Relaxed point defects in SrHgCd2 (Cmcm)

Each is one defect in a periodic cell, named by the atoms that it adds and removes. Nearby atoms may have rearranged, and its site needn't be the most stable one. Unless it was free, the lattice is the bulk crystal's, which may come from another functional.

One interstitial S atom (Cd32Hg16SSr16), relaxed in r2SCAN with the lattice free:
65
Lattice="-9.6361 0.1444 -7.9784 0 11.0663 7.7699 19.2723 22.1324 15.5399" pbc="T T T"
Hg -7.209 3.366 -5.594
Hg -2.453 8.147 -2.098
Sr -2.414 4.823 -2.04
Cd -4.828 7.06 -0.581
S -7.209 11.211 -0.207
Cd -2.471 9.761 0.336
Cd 0.047 4.15 0.375
Sr -4.974 11.962 1.699
Sr -2.368 6.388 1.835
Hg 0.005 8.739 1.829
Sr -0.03 12.041 1.771
Sr 2.427 6.469 1.893
Hg -4.766 8.636 2.006
Cd 2.427 9.853 3.244
Cd -0.073 15.332 3.158
Cd -4.692 15.323 3.256
Cd -2.336 9.705 3.378
Cd -2.446 12.572 4.187
Cd 2.427 12.69 4.212
Cd -0.09 6.953 4.309
Cd 4.944 6.953 4.309
Hg 2.427 7.844 5.389
Sr 2.427 16.061 5.474
Hg -0.016 13.64 5.559
Hg 4.87 13.64 5.559
Sr 7.268 15.889 5.73
Hg 2.427 19.234 5.652
Sr 0.192 10.315 5.865
Sr 4.662 10.315 5.865
Cd 7.165 12.516 7.228
Cd 0.02 18.14 7.176
Cd 4.834 18.14 7.176
Cd 2.427 13.558 7.268
Cd 4.808 15.217 8.145
Cd 2.427 20.85 8.068
Cd 7.325 20.827 8.106
Cd 9.657 15.203 8.158
Sr 9.828 23.028 9.469
Sr 4.884 23.107 9.541
Sr 7.222 17.454 9.605
Hg 4.85 19.805 9.599
Hg 7.183 14.13 9.663
Hg 9.62 19.703 9.776
Sr 12.063 17.282 9.861
Cd 4.928 26.398 10.928
Cd 9.547 26.39 11.026
Cd 12.063 20.653 11.123
Cd 7.19 20.771 11.148
Cd 7.3 23.638 11.957
Cd 12.063 23.49 12.091
Cd 9.563 18.011 12.176
Cd 14.564 18.011 12.176
Sr 12.063 26.874 13.442
Hg 7.308 30.28 13.441
Hg 9.641 24.604 13.505
Hg 14.486 24.604 13.505
Sr 9.607 21.302 13.563
Sr 14.52 21.302 13.563
Cd 12.063 23.559 15.036
Cd 16.961 23.582 14.998
Cd 9.683 29.192 14.959
Cd 12.063 30.851 15.836
Cd 14.47 26.269 15.928
Hg 16.944 25.196 17.433
Hg 12.063 25.175 17.452
